Relaxed point defects in TmVO4 (I41/amd)

Each is one defect in a periodic cell, named by the atoms that it adds and removes. Nearby atoms may have rearranged, and its site needn't be the most stable one. Unless it was free, the lattice is the bulk crystal's, which may come from another functional.

N in place of one O atom (NO127Tm32V32, charge -1), loosely relaxed in r2SCAN:
192
Lattice="-14.051 0 0 0 -14.051 0 -7.0255 -7.0255 12.4294" pbc="T T T"
O -11.846 -8.784 0.318
O -9.219 -8.79 0.323
O -4.828 -8.788 0.321
O -2.201 -8.787 0.319
O -11.844 -1.768 0.32
O -9.218 -1.768 0.322
O -4.829 -1.765 0.32
O -2.202 -1.772 0.321
V -10.534 -12.294 0.776
V -3.522 -12.294 0.775
Tm -14.049 -8.808 0.771
Tm -7.024 -8.791 0.778
V -10.54 -5.269 0.778
V -3.518 -5.269 0.778
Tm -7.024 -1.759 0.779
Tm -14.049 -1.719 0.783
O -7.024 -13.618 1.231
O -7.023 -10.983 1.235
O -14.044 -10.95 1.165
O -14.049 -6.588 1.233
O -7.023 -6.591 1.232
O -14.049 -3.964 1.236
O -7.024 -3.96 1.235
N -14.055 -13.586 1.289
O -10.527 -13.616 1.865
O -3.519 -13.616 1.863
O -10.538 -10.979 1.875
O -3.52 -10.979 1.874
O -10.538 -6.587 1.873
O -3.516 -6.587 1.872
O -10.537 -3.958 1.878
O -3.521 -3.958 1.878
V -14.046 -12.274 2.324
V -7.021 -12.303 2.333
Tm -10.544 -8.789 2.331
Tm -3.511 -8.789 2.331
V -14.048 -5.276 2.33
V -7.022 -5.277 2.331
Tm -10.546 -1.755 2.331
Tm -3.508 -1.755 2.33
O -15.371 -8.78 2.789
O -12.735 -8.779 2.793
O -8.343 -8.78 2.786
O -5.713 -8.781 2.789
O -15.377 -1.801 2.802
O -12.729 -1.795 2.806
O -8.342 -1.76 2.785
O -5.713 -1.761 2.789
O -8.337 -12.301 3.426
O -5.708 -12.304 3.428
O -15.366 -5.275 3.43
O -12.732 -5.278 3.433
O -8.338 -5.277 3.427
O -5.709 -5.278 3.429
O -15.381 -12.298 3.484
O -12.715 -12.31 3.486
V -14.055 -15.815 3.886
V -7.029 -15.809 3.884
Tm -10.576 -12.303 3.882
Tm -3.469 -12.303 3.881
V -14.055 -8.778 3.885
V -7.029 -8.78 3.885
Tm -10.54 -5.275 3.884
Tm -3.508 -5.275 3.885
O -10.532 -14.503 4.343
O -3.512 -14.504 4.342
O -10.533 -10.099 4.342
O -3.513 -10.099 4.342
O -10.535 -7.471 4.342
O -3.512 -7.472 4.342
O -10.53 -3.081 4.342
O -3.516 -3.081 4.342
O -14.059 -14.518 5.007
O -7.03 -14.498 4.985
O -14.052 -10.081 4.993
O -7.027 -10.095 4.981
O -14.055 -7.465 4.985
O -7.029 -7.467 4.985
O -14.051 -3.079 4.989
O -7.028 -3.075 4.98
V -10.534 -15.817 5.438
V -3.509 -15.817 5.438
Tm -14.051 -12.303 5.382
Tm -7.026 -12.297 5.432
V -10.534 -8.787 5.439
V -3.509 -8.787 5.439
Tm -14.053 -5.271 5.435
Tm -7.027 -5.271 5.448
O -16.249 -12.298 5.927
O -11.854 -12.296 5.925
O -9.223 -12.297 5.896
O -4.83 -12.297 5.893
O -16.251 -5.272 5.897
O -11.855 -5.271 5.893
O -9.226 -5.272 5.893
O -4.829 -5.271 5.891
O -16.251 -15.818 6.543
O -11.847 -15.815 6.54
O -9.22 -15.815 6.536
O -4.827 -15.813 6.532
O -16.249 -8.788 6.541
O -11.847 -8.787 6.539
O -9.219 -8.787 6.537
O -4.826 -8.786 6.534
Tm -14.05 -15.811 6.984
Tm -7.024 -15.813 6.995
V -17.575 -12.295 6.999
V -10.531 -12.294 7
Tm -14.049 -8.79 6.987
Tm -7.023 -8.782 6.999
V -17.568 -5.27 6.992
V -10.541 -5.27 6.991
O -7.023 -18.009 7.448
O -7.022 -13.612 7.446
O -7.022 -10.984 7.449
O -14.047 -6.591 7.447
O -7.022 -6.587 7.445
O -14.048 -18.011 7.453
O -14.047 -13.62 7.454
O -14.048 -10.982 7.453
O -17.565 -18.007 8.089
O -10.542 -18.007 8.088
O -17.572 -13.612 8.098
O -10.531 -13.612 8.098
O -17.573 -10.98 8.1
O -10.532 -10.979 8.1
O -17.563 -6.587 8.086
O -10.541 -6.586 8.086
Tm -17.567 -15.808 8.545
Tm -10.538 -15.808 8.545
V -14.047 -12.302 8.54
V -7.021 -12.299 8.546
Tm -17.568 -8.785 8.548
Tm -10.536 -8.785 8.548
V -14.047 -5.278 8.547
V -7.021 -5.274 8.553
O -15.368 -15.808 9.003
O -12.738 -15.809 9.005
O -8.345 -15.797 8.99
O -5.71 -15.798 8.992
O -15.367 -8.783 9.002
O -12.738 -8.783 9.004
O -8.343 -8.783 8.995
O -5.711 -8.782 8.998
O -15.363 -19.327 9.642
O -12.734 -19.328 9.645
O -8.344 -19.325 9.632
O -5.701 -19.325 9.636
O -15.363 -12.3 9.643
O -12.734 -12.301 9.645
O -8.337 -12.297 9.643
O -5.708 -12.299 9.645
Tm -17.564 -19.324 10.104
Tm -10.533 -19.324 10.103
V -14.054 -15.807 10.1
V -7.029 -15.795 10.09
Tm -17.561 -12.299 10.098
Tm -10.537 -12.298 10.098
V -14.054 -8.783 10.1
V -7.028 -8.782 10.097
O -17.558 -17.123 10.548
O -10.541 -17.122 10.547
O -17.559 -14.496 10.559
O -10.54 -14.495 10.56
O -17.56 -10.103 10.554
O -10.539 -10.103 10.553
O -17.558 -7.475 10.555
O -10.537 -7.474 10.555
O -14.052 -17.124 11.194
O -7.028 -17.118 11.16
O -14.053 -14.494 11.201
O -7.028 -14.487 11.196
O -14.052 -10.099 11.196
O -7.026 -10.099 11.191
O -14.053 -7.47 11.198
O -7.029 -7.464 11.18
Tm -14.052 -12.297 11.647
Tm -14.052 -19.323 11.656
Tm -7.027 -19.318 11.732
V -17.557 -15.814 11.652
V -10.539 -15.814 11.652
Tm -7.027 -12.293 11.66
V -17.557 -8.79 11.653
V -10.538 -8.789 11.653
O -18.849 -19.311 12.083
O -16.24 -19.317 12.111
O -11.865 -19.32 12.11
O -9.256 -19.305 12.082
O -18.878 -12.293 12.108
O -16.249 -12.296 12.111
O -11.858 -12.295 12.109
O -9.229 -12.293 12.111

N in place of one O atom (NO127Tm32V32, charge +1), loosely relaxed in r2SCAN:
192
Lattice="-14.051 0 0 0 -14.051 0 -7.0255 -7.0255 12.4294" pbc="T T T"
O -11.841 -8.783 0.326
O -9.211 -8.798 0.33
O -4.811 -8.838 0.315
O -2.193 -8.815 0.326
O -9.226 -1.761 0.328
O -4.831 -1.76 0.314
O -2.222 -1.788 0.333
O -11.861 -1.738 0.319
O -1.655 -12.885 0.394
V -10.465 -12.297 0.775
Tm -7.012 -8.788 0.783
Tm -14.039 -8.734 0.776
V -10.548 -5.267 0.775
V -3.523 -5.305 0.773
Tm -14.076 -1.763 0.753
Tm -7.029 -1.765 0.782
V -3.364 -12.438 0.92
N -14.617 -13.491 1.137
O -6.938 -13.607 1.237
O -6.944 -10.997 1.229
O -13.978 -10.901 1.229
O -14.059 -6.556 1.224
O -7.021 -6.592 1.23
O -7.023 -3.963 1.229
O -14.064 -3.936 1.227
O -10.479 -13.61 1.863
O -3.431 -11.052 1.881
O -10.52 -10.987 1.871
O -10.543 -6.583 1.873
O -3.518 -6.619 1.871
O -10.553 -3.952 1.873
O -3.536 -3.995 1.879
O -3.71 -13.648 2.024
V -7.001 -12.298 2.345
V -14.151 -12.189 2.345
Tm -10.533 -8.78 2.332
Tm -3.508 -8.797 2.335
V -7.023 -5.277 2.328
V -14.063 -5.249 2.327
Tm -10.559 -1.758 2.328
Tm -3.543 -1.838 2.354
O -12.784 -1.644 2.739
O -15.363 -8.771 2.792
O -8.333 -8.787 2.79
O -5.706 -8.785 2.791
O -12.732 -8.733 2.792
O -15.403 -1.802 2.803
O -8.355 -1.755 2.789
O -5.728 -1.784 2.794
O -12.789 -12.466 3.329
O -8.347 -12.296 3.406
O -15.375 -5.26 3.429
O -12.747 -5.258 3.417
O -8.342 -5.272 3.417
O -5.717 -5.276 3.437
O -5.719 -12.271 3.478
O -15.413 -12.083 3.505
V -14.076 -15.788 3.875
V -7.044 -15.811 3.89
Tm -10.56 -12.306 3.869
V -14.046 -8.763 3.888
V -7.022 -8.777 3.89
Tm -10.545 -5.275 3.852
Tm -3.523 -5.288 3.887
Tm -3.547 -12.297 4
O -10.547 -14.5 4.332
O -10.553 -10.106 4.328
O -3.537 -10.096 4.337
O -10.53 -7.474 4.342
O -3.509 -7.476 4.344
O -10.567 -3.073 4.327
O -3.532 -3.094 4.346
O -3.5 -14.512 4.387
O -14.132 -14.482 4.979
O -7.035 -14.491 4.983
O -14.009 -10.087 4.98
O -7.027 -10.093 4.986
O -14.059 -7.457 4.995
O -7.026 -7.465 4.996
O -14.02 -3.056 4.971
O -7.043 -3.07 4.996
V -10.549 -15.813 5.431
Tm -7.049 -12.291 5.45
V -10.536 -8.795 5.433
V -3.511 -8.788 5.444
Tm -14.072 -5.258 5.424
Tm -7.032 -5.268 5.433
V -3.515 -15.836 5.46
Tm -14.075 -12.289 5.455
O -16.268 -12.311 5.944
O -11.872 -12.297 5.856
O -9.249 -12.302 5.88
O -4.847 -12.3 5.936
O -16.262 -5.272 5.896
O -11.87 -5.28 5.856
O -9.235 -5.271 5.856
O -4.846 -5.277 5.906
O -11.862 -15.801 6.529
O -9.234 -15.819 6.531
O -16.245 -8.804 6.539
O -11.847 -8.786 6.535
O -9.222 -8.804 6.534
O -4.823 -8.781 6.542
O -16.254 -15.841 6.561
O -4.833 -15.823 6.552
V -10.553 -5.281 6.935
Tm -14.058 -15.808 6.993
Tm -7.034 -15.799 6.991
V -17.584 -12.308 7.039
V -10.566 -12.303 6.974
Tm -14.044 -8.786 6.995
Tm -7.025 -8.782 6.996
V -17.575 -5.273 6.995
O -14.051 -18.012 7.45
O -14.051 -13.614 7.449
O -7.04 -13.606 7.447
O -7.084 -18.006 7.478
O -14.054 -10.984 7.451
O -7.042 -10.977 7.451
O -14.052 -6.581 7.455
O -7.082 -6.572 7.477
O -10.557 -18.023 8.047
O -10.547 -6.594 8.045
O -17.563 -18.015 8.098
O -17.577 -13.624 8.127
O -10.559 -13.617 8.075
O -17.575 -10.989 8.123
O -10.557 -10.994 8.078
O -17.557 -6.588 8.092
Tm -10.539 -15.812 8.533
V -7.033 -12.293 8.547
Tm -10.529 -8.804 8.536
V -14.051 -5.272 8.549
Tm -17.561 -15.822 8.563
V -14.054 -12.301 8.55
Tm -17.555 -8.787 8.553
V -7.076 -5.263 8.572
O -15.358 -15.818 9.012
O -12.731 -15.825 9.007
O -8.345 -15.786 8.993
O -5.716 -15.795 9.005
O -15.357 -8.777 9.004
O -12.728 -8.774 9.007
O -8.335 -8.76 9.002
O -5.706 -8.781 8.996
O -5.703 -19.303 9.604
O -15.368 -12.302 9.648
O -12.741 -12.305 9.647
O -8.349 -12.29 9.644
O -5.719 -12.289 9.646
O -15.351 -19.323 9.651
O -12.743 -19.327 9.677
O -8.339 -19.305 9.774
Tm -10.578 -19.35 9.947
Tm -17.53 -19.331 10.083
V -14.043 -15.821 10.108
V -7.033 -15.78 10.094
Tm -17.569 -12.301 10.119
Tm -10.545 -12.319 10.094
V -14.044 -8.775 10.103
V -7.016 -8.762 10.097
O -10.547 -10.112 10.549
O -10.493 -7.47 10.546
O -10.479 -17.184 10.554
O -17.559 -17.137 10.561
O -17.554 -14.504 10.57
O -10.538 -14.533 10.553
O -17.564 -10.098 10.566
O -17.547 -7.469 10.553
O -14.032 -17.139 11.206
O -7.028 -17.097 11.191
O -14.044 -14.505 11.203
O -7.029 -14.47 11.197
O -14.049 -10.095 11.195
O -7.036 -10.078 11.198
O -14.036 -7.462 11.208
O -6.971 -7.444 11.189
Tm -6.856 -19.256 11.608
V -10.523 -15.856 11.645
Tm -7.034 -12.275 11.649
V -10.542 -8.794 11.643
Tm -13.968 -19.328 11.677
V -17.551 -15.821 11.661
Tm -14.057 -12.3 11.652
V -17.562 -8.78 11.657
O -18.803 -19.352 12.089
O -11.508 -19.378 12.066
O -16.164 -19.314 12.123
O -18.886 -12.294 12.106
O -16.257 -12.295 12.113
O -11.858 -12.325 12.102
O -9.235 -12.313 12.106

N in place of one O atom (NO127Tm32V32, charge +3), loosely relaxed in r2SCAN:
192
Lattice="-14.051 0 0 0 -14.051 0 -7.0255 -7.0255 12.4294" pbc="T T T"
O -1.649 -12.329 0.307
O -11.853 -8.807 0.3
O -9.222 -8.804 0.326
O -4.818 -8.824 0.308
O -2.209 -8.735 0.306
O -11.851 -1.75 0.333
O -9.212 -1.764 0.322
O -4.804 -1.731 0.311
O -2.179 -1.704 0.355
V -10.499 -12.301 0.747
Tm -14.042 -8.599 0.66
Tm -7.022 -8.787 0.771
V -10.555 -5.274 0.778
V -3.515 -5.262 0.771
Tm -14.038 -1.868 0.8
Tm -7.01 -1.757 0.797
V -3.397 -12.304 0.916
N -14.487 -11.902 0.992
O -6.941 -13.597 1.236
O -6.944 -10.99 1.235
O -7.01 -6.593 1.216
O -14.035 -6.518 1.15
O -7.022 -3.962 1.231
O -14.065 -3.942 1.242
O -14.591 -10.632 1.497
O -10.521 -13.614 1.84
O -10.586 -10.998 1.855
O -10.556 -6.595 1.871
O -3.552 -6.57 1.881
O -10.56 -3.964 1.88
O -3.493 -3.95 1.871
O -3.62 -13.601 1.956
O -3.481 -10.994 1.961
V -7.014 -12.295 2.341
Tm -10.524 -8.786 2.316
Tm -3.558 -8.723 2.329
V -14.055 -5.276 2.326
V -7.018 -5.282 2.315
Tm -10.529 -1.766 2.328
Tm -3.522 -1.793 2.355
O -12.784 -8.735 2.703
O -8.348 -8.805 2.78
O -5.718 -8.796 2.775
O -15.39 -8.485 2.751
O -5.71 -1.763 2.777
O -15.347 -1.68 2.783
O -12.757 -1.704 2.77
O -8.336 -1.738 2.771
V -14.229 -11.819 2.918
O -12.78 -12.524 3.33
O -8.359 -12.298 3.399
O -15.363 -5.355 3.417
O -12.751 -5.347 3.418
O -8.339 -5.288 3.401
O -5.712 -5.274 3.424
O -15.456 -12.744 3.521
O -5.738 -12.288 3.487
V -14.098 -8.809 3.774
V -14.047 -15.82 3.903
V -7.027 -15.796 3.874
Tm -10.527 -12.324 3.864
V -7.033 -8.803 3.877
Tm -10.535 -5.291 3.851
Tm -3.523 -5.286 3.883
Tm -3.622 -12.328 4.018
O -10.548 -14.508 4.323
O -14.228 -10.513 4.327
O -10.585 -10.119 4.311
O -3.466 -10.104 4.342
O -10.565 -7.496 4.344
O -10.544 -3.088 4.33
O -3.484 -3.092 4.331
O -3.549 -14.525 4.368
O -3.531 -7.482 4.366
O -14.058 -3.148 4.904
O -7.021 -14.489 4.986
O -7.025 -10.107 4.99
O -7.022 -7.487 4.961
O -7.03 -3.067 4.951
O -14.021 -14.585 5.106
O -14.013 -7.691 5.057
V -10.542 -15.824 5.426
V -10.558 -8.818 5.432
Tm -14.059 -5.348 5.418
Tm -7.021 -5.275 5.358
V -3.504 -15.844 5.454
Tm -7.058 -12.298 5.456
V -3.487 -8.802 5.458
Tm -14.071 -12.495 5.681
O -11.864 -5.299 5.848
O -9.225 -5.294 5.841
O -16.277 -12.308 5.932
O -11.881 -12.292 5.855
O -9.255 -12.299 5.882
O -16.242 -5.305 5.864
O -4.832 -5.275 5.898
O -4.854 -12.304 5.952
O -4.817 -15.853 6.547
O -16.234 -15.819 6.547
O -11.851 -15.832 6.534
O -9.226 -15.811 6.521
O -11.878 -8.855 6.532
O -16.202 -8.83 6.539
O -9.237 -8.819 6.532
O -4.799 -8.822 6.564
V -10.54 -5.294 6.922
Tm -14.041 -15.867 7.034
Tm -7.024 -15.79 6.954
V -10.567 -12.294 6.981
Tm -7.019 -8.808 6.971
V -17.549 -5.292 6.972
V -17.584 -12.311 7.052
Tm -14.038 -8.76 7.136
O -14.041 -18.048 7.417
O -7.08 -18.006 7.355
O -14.058 -11.005 7.408
O -7.061 -6.596 7.357
O -7.041 -13.612 7.45
O -7.048 -10.978 7.455
O -14.035 -6.591 7.453
O -14.06 -13.638 7.583
O -10.539 -18.029 8.031
O -10.545 -6.601 8.04
O -17.497 -18.031 8.071
O -17.567 -13.629 8.128
O -10.567 -13.61 8.068
O -17.565 -10.995 8.135
O -10.554 -10.992 8.094
O -17.509 -6.606 8.073
V -7.04 -5.274 8.409
Tm -17.543 -15.838 8.548
Tm -10.532 -15.814 8.517
V -7.034 -12.297 8.545
Tm -10.512 -8.801 8.545
V -14.026 -5.274 8.55
V -14.064 -12.259 8.616
Tm -17.547 -8.793 8.57
O -12.722 -15.857 9.011
O -5.706 -15.853 8.985
O -15.349 -15.845 9.01
O -8.329 -15.843 8.972
O -15.337 -8.776 9.043
O -12.71 -8.771 9.043
O -8.315 -8.716 9.033
O -5.707 -8.727 9.048
O -5.646 -19.318 9.428
O -8.295 -19.337 9.618
O -8.347 -12.285 9.642
O -5.719 -12.28 9.639
O -15.314 -19.32 9.662
O -12.716 -19.314 9.667
O -15.375 -12.244 9.69
O -12.742 -12.243 9.677
Tm -10.555 -19.315 9.931
Tm -17.483 -19.333 10.05
V -14.037 -15.817 10.11
V -7.02 -15.83 10.062
Tm -17.585 -12.303 10.135
Tm -10.53 -12.293 10.108
V -7.014 -8.726 10.139
V -14.024 -8.768 10.153
O -10.448 -17.168 10.549
O -17.549 -17.146 10.538
O -10.556 -14.518 10.526
O -17.557 -14.513 10.561
O -17.561 -10.095 10.568
O -10.497 -10.066 10.564
O -17.54 -7.468 10.556
O -10.466 -7.412 10.573
O -7.021 -14.474 11.117
O -14.032 -17.127 11.215
O -7.011 -17.108 11.236
O -14.043 -14.489 11.187
O -14.033 -10.087 11.228
O -7.027 -10.072 11.195
O -14.017 -7.446 11.233
Tm -6.799 -19.331 11.297
O -6.994 -7.462 11.358
V -17.551 -15.833 11.644
V -10.534 -15.828 11.629
Tm -7.032 -12.273 11.614
Tm -13.967 -19.304 11.686
Tm -14.055 -12.296 11.688
V -17.554 -8.78 11.662
V -10.505 -8.746 11.659
O -18.812 -19.342 12.019
O -16.17 -19.308 12.136
O -11.554 -19.297 12.079
O -18.89 -12.291 12.099
O -16.26 -12.303 12.125
O -11.848 -12.278 12.103
O -9.225 -12.31 12.104

N in place of one O atom (NO127Tm32V32, atomic moments summing to 0.6 μB), loosely relaxed in r2SCAN:
192
Lattice="-14.051 0 0 0 -14.051 0 -7.0255 -7.0255 12.4294" pbc="T T T"
O -11.847 -8.785 0.32
O -9.221 -8.789 0.324
O -4.827 -8.787 0.321
O -2.201 -8.785 0.322
O -11.85 -1.755 0.319
O -9.223 -1.761 0.324
O -4.825 -1.759 0.322
O -2.198 -1.756 0.322
V -10.537 -12.296 0.786
V -3.519 -12.293 0.786
Tm -14.05 -8.791 0.765
Tm -7.024 -8.784 0.778
V -10.543 -5.268 0.778
V -3.517 -5.267 0.779
Tm -14.05 -1.825 0.756
Tm -7.025 -1.76 0.778
O -7.026 -13.611 1.23
O -14.053 -10.952 1.181
O -7.026 -10.984 1.234
O -14.051 -6.6 1.231
O -7.026 -6.587 1.231
O -14.05 -3.985 1.228
O -7.026 -3.957 1.237
N -14.059 -13.631 1.304
O -10.527 -13.608 1.885
O -3.513 -13.608 1.883
O -10.537 -10.98 1.88
O -3.521 -10.98 1.883
O -10.54 -6.584 1.874
O -3.514 -6.584 1.874
O -10.541 -3.955 1.878
O -3.515 -3.955 1.878
V -7.023 -12.3 2.331
Tm -10.542 -8.782 2.332
Tm -3.515 -8.781 2.332
V -14.048 -5.292 2.333
V -7.023 -5.275 2.332
Tm -10.541 -1.758 2.334
Tm -3.516 -1.759 2.334
V -14.052 -12.214 2.363
O -15.368 -8.781 2.788
O -12.74 -8.781 2.791
O -8.343 -8.78 2.785
O -5.714 -8.78 2.788
O -15.373 -1.798 2.783
O -12.737 -1.78 2.784
O -8.344 -1.755 2.784
O -5.714 -1.755 2.787
O -15.378 -12.255 3.445
O -12.721 -12.265 3.437
O -8.336 -12.296 3.43
O -5.712 -12.298 3.432
O -15.363 -5.28 3.429
O -12.735 -5.282 3.431
O -8.339 -5.273 3.429
O -5.71 -5.273 3.431
V -14.057 -15.803 3.877
V -7.03 -15.804 3.883
Tm -10.526 -12.294 3.893
Tm -3.521 -12.293 3.896
V -14.055 -8.778 3.887
V -7.03 -8.778 3.885
Tm -10.536 -5.272 3.886
Tm -3.512 -5.271 3.886
O -10.542 -14.495 4.344
O -3.51 -14.494 4.343
O -10.535 -10.097 4.339
O -3.516 -10.097 4.34
O -10.538 -7.47 4.343
O -3.513 -7.469 4.343
O -10.537 -3.074 4.338
O -3.516 -3.074 4.339
O -14.061 -14.489 4.979
O -7.029 -14.491 4.983
O -14.052 -10.098 4.982
O -7.027 -10.094 4.981
O -14.053 -7.465 4.987
O -7.028 -7.466 4.986
O -14.046 -3.067 4.977
O -7.028 -3.069 4.979
V -10.537 -15.812 5.438
V -3.508 -15.812 5.437
Tm -7.029 -12.293 5.439
V -10.535 -8.786 5.439
V -3.51 -8.785 5.439
Tm -14.053 -5.265 5.441
Tm -7.028 -5.268 5.441
Tm -14.055 -12.3 5.457
O -16.254 -12.293 5.904
O -11.855 -12.293 5.897
O -9.226 -12.293 5.899
O -4.833 -12.292 5.896
O -16.251 -5.267 5.895
O -11.855 -5.267 5.892
O -9.226 -5.268 5.895
O -4.83 -5.267 5.892
O -16.247 -15.812 6.538
O -11.852 -15.809 6.535
O -9.223 -15.81 6.535
O -4.825 -15.809 6.532
O -16.247 -8.786 6.538
O -11.851 -8.785 6.536
O -9.222 -8.785 6.537
O -4.825 -8.783 6.536
Tm -14.051 -15.808 6.986
Tm -7.024 -15.809 6.987
V -17.571 -12.291 6.997
V -10.542 -12.291 6.996
Tm -14.05 -8.784 6.992
Tm -7.024 -8.782 6.993
V -17.567 -5.266 6.991
V -10.542 -5.266 6.992
O -14.049 -18.006 7.45
O -7.025 -13.609 7.442
O -7.025 -10.982 7.45
O -14.049 -6.585 7.445
O -7.024 -6.584 7.447
O -7.024 -18.006 7.451
O -14.049 -13.613 7.451
O -14.05 -10.982 7.456
O -17.564 -18.004 8.091
O -10.54 -18.004 8.091
O -17.565 -13.609 8.091
O -10.54 -13.608 8.09
O -17.567 -10.98 8.097
O -10.54 -10.979 8.096
O -17.563 -6.584 8.085
O -10.54 -6.583 8.086
Tm -17.566 -15.808 8.543
Tm -10.541 -15.807 8.545
V -7.022 -12.299 8.545
Tm -17.566 -8.781 8.545
Tm -10.54 -8.78 8.544
V -14.047 -5.273 8.545
V -7.022 -5.272 8.548
V -14.047 -12.3 8.551
O -15.368 -15.806 8.999
O -12.74 -15.806 9.001
O -8.344 -15.797 8.989
O -5.712 -15.798 8.991
O -15.368 -8.78 9.001
O -12.739 -8.781 9.003
O -8.344 -8.778 8.996
O -5.712 -8.776 9
O -15.362 -19.322 9.642
O -12.734 -19.323 9.645
O -8.341 -19.318 9.64
O -5.705 -19.319 9.644
O -15.364 -12.298 9.646
O -12.734 -12.299 9.649
O -8.339 -12.299 9.641
O -5.709 -12.3 9.644
Tm -17.561 -19.326 10.092
Tm -10.536 -19.324 10.094
V -14.055 -15.804 10.099
V -7.029 -15.792 10.086
Tm -17.563 -12.3 10.101
Tm -10.536 -12.299 10.101
V -14.055 -8.778 10.1
V -7.03 -8.774 10.094
O -17.566 -17.129 10.553
O -10.537 -17.128 10.552
O -17.562 -14.499 10.556
O -10.54 -14.497 10.557
O -17.565 -10.1 10.553
O -10.538 -10.099 10.553
O -17.559 -7.471 10.556
O -10.541 -7.47 10.557
O -14.052 -17.121 11.194
O -7.025 -17.11 11.169
O -14.052 -14.493 11.2
O -7.027 -14.487 11.196
O -14.052 -10.095 11.196
O -7.027 -10.105 11.182
O -14.053 -7.466 11.201
O -7.03 -7.468 11.195
Tm -14.052 -19.319 11.651
Tm -7.029 -19.293 11.653
V -17.559 -15.815 11.653
V -10.538 -15.814 11.652
Tm -14.054 -12.294 11.655
Tm -7.028 -12.302 11.65
V -17.559 -8.787 11.651
V -10.537 -8.786 11.652
O -18.884 -19.343 12.124
O -16.256 -19.318 12.107
O -11.851 -19.32 12.107
O -9.223 -19.333 12.125
O -18.881 -12.295 12.108
O -16.253 -12.295 12.111
O -11.856 -12.292 12.109
O -9.227 -12.295 12.11
